Relaxed structures: Mn3SnN

In Mn3SnN, a fraction x of the N atoms was replaced by C. Every composition used one cell of 10 atoms with 2 of these sites, and the atoms and the lattice relaxed.

Mn3SnN (Cmcm), spin-polarized, relaxed in HSE06 (doubtful):
{"group": "Cmcm", "cell": {"a": 3.236, "b": 12.463, "c": 8.104}, "sites": [["Mn", "4c", 0, 0.0277, 0.75], ["Mn", "8f", 0, 0.3866, 0.5508], ["N", "4a", 0, 0, 0], ["Sn", "4c", 0, 0.2606, 0.25]]}

Mn6Sn2CN (C2/m), spin-polarized, relaxed in r2SCAN (doubtful):
{"group": "C2/m", "cell": {"a": 11.36, "b": 3.038, "c": 8.087, "beta": 90.45}, "sites": [["C", "2a", 0, 0, 0], ["Mn", "4i", 0.0262, 0, 0.7512], ["Mn", "4i", 0.1119, 0.5, 0.0397], ["Mn", "4i", 0.116, 0.5, 0.4598], ["N", "2c", 0, 0, 0.5], ["Sn", "4i", 0.2436, 0.5, 0.7528]]}

Mn6Sn2CN (C2/m), spin-polarized, relaxed in HSE06 (doubtful):
{"group": "C2/m", "cell": {"a": 12.306, "b": 3.205, "c": 8.198, "beta": 90.27}, "sites": [["C", "2a", 0, 0, 0], ["Mn", "4i", 0.0271, 0, 0.7488], ["Mn", "4i", 0.1101, 0.5, 0.0474], ["Mn", "4i", 0.1157, 0.5, 0.4533], ["N", "2c", 0, 0, 0.5], ["Sn", "4i", 0.2413, 0.5, 0.7551]]}

Mn3SnC (Cmcm), spin-polarized, relaxed in r2SCAN (doubtful):
{"group": "Cmcm", "cell": {"a": 3.002, "b": 10.908, "c": 8.223}, "sites": [["C", "4a", 0, 0, 0], ["Mn", "4c", 0, 0.0248, 0.75], ["Mn", "8f", 0, 0.3834, 0.5315], ["Sn", "4c", 0, 0.2522, 0.25]]}

Mn3SnC (Cmcm), spin-polarized, relaxed in HSE06 (doubtful):
{"group": "Cmcm", "cell": {"a": 3.175, "b": 12.203, "c": 8.319}, "sites": [["C", "4a", 0, 0, 0], ["Mn", "4c", 0, 0.0248, 0.75], ["Mn", "8f", 0, 0.388, 0.5405], ["Sn", "4c", 0, 0.2544, 0.25]]}
